Relaxed structures: Fm-3m Rh(110) on P63/mmc AuSn(0001)

8 cells of Rh(110) on 5 of AuSn(0001), with [001] along [1-100]; the film is strained by +1.0% and −1.1% in the plane and +0.4% along its normal. The learned potential PET-MAD placed the film on the substrate, for up to three pairs of terminations. DFT then relaxed up to 6 Å on each side of the interface, with the rest of the substrate held and the rest of the film rigid, and the same atoms of each slab alone.

The strained slab of Fm-3m Rh(110) alone (Rh72), relaxed in r2SCAN+rVV10:
72
Lattice="0 7.5072 0 -10.8357 -3.7536 0 0 0 24" pbc="T T F"
Rh -8.329 -2.276 6.753
Rh -8.329 1.477 6.753
Rh -5.62 1.477 6.753
Rh -2.911 1.477 6.753
Rh -0.202 1.477 6.753
Rh -5.62 5.231 6.753
Rh -2.911 5.231 6.753
Rh -0.202 5.231 6.753
Rh -9.683 -0.4 7.97
Rh -6.974 -0.4 7.97
Rh -4.265 -0.4 7.97
Rh -1.556 -0.4 7.97
Rh -9.683 3.354 7.97
Rh -6.974 3.354 7.97
Rh -4.265 3.354 7.97
Rh -1.556 3.354 7.97
Rh -8.329 -2.276 9.324
Rh -8.329 1.477 9.324
Rh -5.62 1.477 9.324
Rh -2.911 1.477 9.324
Rh -0.202 1.477 9.324
Rh -5.62 5.231 9.324
Rh -2.911 5.231 9.324
Rh -0.202 5.231 9.324
Rh -9.684 -0.399 10.682
Rh -6.975 -0.399 10.682
Rh -4.266 -0.399 10.682
Rh -1.557 -0.399 10.682
Rh -9.684 3.354 10.682
Rh -6.975 3.354 10.682
Rh -4.266 3.354 10.682
Rh -1.557 3.354 10.682
Rh -8.329 -2.276 12.011
Rh -8.329 1.477 12.011
Rh -5.621 1.477 12.011
Rh -2.912 1.477 12.011
Rh -0.203 1.477 12.011
Rh -5.621 5.231 12.011
Rh -2.912 5.231 12.011
Rh -0.203 5.231 12.011
Rh -9.684 -0.4 13.306
Rh -6.975 -0.4 13.306
Rh -4.266 -0.4 13.306
Rh -1.557 -0.4 13.306
Rh -9.684 3.354 13.306
Rh -6.975 3.354 13.306
Rh -4.266 3.354 13.306
Rh -1.557 3.354 13.306
Rh -8.328 -2.275 14.68
Rh -8.328 1.478 14.68
Rh -5.619 1.478 14.68
Rh -2.91 1.478 14.68
Rh -0.201 1.478 14.68
Rh -5.619 5.232 14.68
Rh -2.91 5.232 14.68
Rh -0.201 5.232 14.68
Rh -9.683 -0.4 16.041
Rh -6.974 -0.4 16.041
Rh -4.265 -0.4 16.041
Rh -1.556 -0.4 16.041
Rh -9.683 3.354 16.041
Rh -6.974 3.354 16.041
Rh -4.265 3.354 16.041
Rh -1.556 3.354 16.041
Rh -8.325 -2.279 17.249
Rh -8.325 1.475 17.249
Rh -5.616 1.475 17.249
Rh -2.907 1.475 17.249
Rh -0.198 1.475 17.249
Rh -5.616 5.229 17.249
Rh -2.907 5.228 17.249
Rh -0.198 5.229 17.249

The interface (Au25Rh72Sn25), relaxed in r2SCAN+rVV10:
122
Lattice="0 7.5072 0 -10.8357 -3.7536 0 0 0 38.4" pbc="T T F"
Sn -8.675 -2.502 6.982
Sn -6.508 1.251 6.982
Sn -2.174 1.251 6.982
Sn -4.341 5.005 6.982
Sn -0.007 5.005 6.982
Au -8.675 0 8.168
Au -4.34 0 8.168
Au -0.006 0 8.168
Au -6.508 3.754 8.168
Au -2.173 3.754 8.168
Sn -6.504 -1.251 9.616
Sn -8.671 2.502 9.616
Sn -4.337 2.502 9.616
Sn -0.003 2.502 9.616
Sn -2.17 6.256 9.616
Au -8.671 -0.001 11.046
Au -4.337 -0.001 11.046
Au -0.003 -0.001 11.046
Au -6.504 3.753 11.046
Au -2.17 3.753 11.046
Sn -8.669 -2.502 12.454
Sn -6.501 1.251 12.454
Sn -2.167 1.251 12.454
Sn -4.334 5.005 12.454
Sn 0 5.005 12.454
Au -8.669 0 13.851
Au -4.334 0 13.851
Au 0 0 13.851
Au -6.501 3.754 13.851
Au -2.167 3.754 13.851
Sn -6.494 -1.253 15.206
Sn -4.317 2.419 15.266
Sn -8.628 2.521 15.258
Sn -0.024 2.51 15.266
Sn -2.193 6.257 15.264
Au -6.276 3.795 16.633
Au -2.295 3.761 16.64
Au -10.823 -3.704 16.655
Au -4.38 -0.03 16.662
Au -8.592 0.071 16.656
Sn -8.482 -2.479 17.832
Sn -0.086 5.022 17.853
Sn -6.713 0.742 18.553
Sn -1.772 0.697 18.623
Sn -4.274 4.46 18.571
Au -4.25 -0.397 19.316
Au -1.763 3.341 19.314
Au -6.785 3.355 19.311
Au -9.503 -0.453 19.36
Au -9.851 3.3 19.367
Rh -8.296 -2.326 20.804
Rh -8.276 1.495 20.805
Rh -0.243 1.5 20.812
Rh -0.231 5.175 20.795
Rh -5.586 1.466 20.872
Rh -2.95 1.472 20.884
Rh -5.611 5.257 20.857
Rh -2.915 5.258 20.858
Rh -6.986 -0.409 22.132
Rh -1.54 -0.409 22.132
Rh -9.661 -0.4 22.152
Rh -4.267 -0.4 22.177
Rh -9.698 3.346 22.154
Rh -6.957 3.354 22.164
Rh -4.266 3.36 22.151
Rh -1.573 3.354 22.165
Rh -8.328 -2.275 23.467
Rh -8.318 1.477 23.48
Rh -5.62 1.477 23.509
Rh -2.908 1.477 23.509
Rh -0.203 1.475 23.48
Rh -5.612 5.232 23.5
Rh -2.915 5.231 23.501
Rh -0.199 5.231 23.467
Rh -9.681 -0.399 24.827
Rh -6.979 -0.403 24.836
Rh -4.265 -0.4 24.841
Rh -1.551 -0.403 24.835
Rh -9.682 3.352 24.829
Rh -6.979 3.355 24.832
Rh -4.265 3.354 24.844
Rh -1.55 3.353 24.833
Rh -8.328 -2.277 26.179
Rh -8.328 1.476 26.179
Rh -5.619 1.476 26.179
Rh -2.91 1.476 26.179
Rh -0.201 1.476 26.179
Rh -5.619 5.23 26.179
Rh -2.91 5.23 26.179
Rh -0.201 5.23 26.179
Rh -9.682 -0.401 27.474
Rh -6.973 -0.401 27.474
Rh -4.264 -0.401 27.474
Rh -1.555 -0.401 27.474
Rh -9.682 3.353 27.474
Rh -6.973 3.353 27.474
Rh -4.264 3.353 27.474
Rh -1.555 3.353 27.474
Rh -8.326 -2.276 28.848
Rh -8.326 1.477 28.848
Rh -5.617 1.477 28.848
Rh -2.908 1.477 28.848
Rh -0.199 1.477 28.848
Rh -5.617 5.231 28.848
Rh -2.908 5.231 28.848
Rh -0.199 5.231 28.848
Rh -9.681 -0.401 30.209
Rh -6.972 -0.401 30.209
Rh -4.263 -0.401 30.209
Rh -1.554 -0.401 30.209
Rh -9.681 3.353 30.209
Rh -6.972 3.353 30.209
Rh -4.263 3.353 30.209
Rh -1.554 3.353 30.209
Rh -8.323 -2.28 31.417
Rh -8.323 1.474 31.417
Rh -5.614 1.474 31.417
Rh -2.905 1.474 31.417
Rh -0.196 1.474 31.417
Rh -5.614 5.228 31.417
Rh -2.905 5.228 31.417
Rh -0.196 5.228 31.417
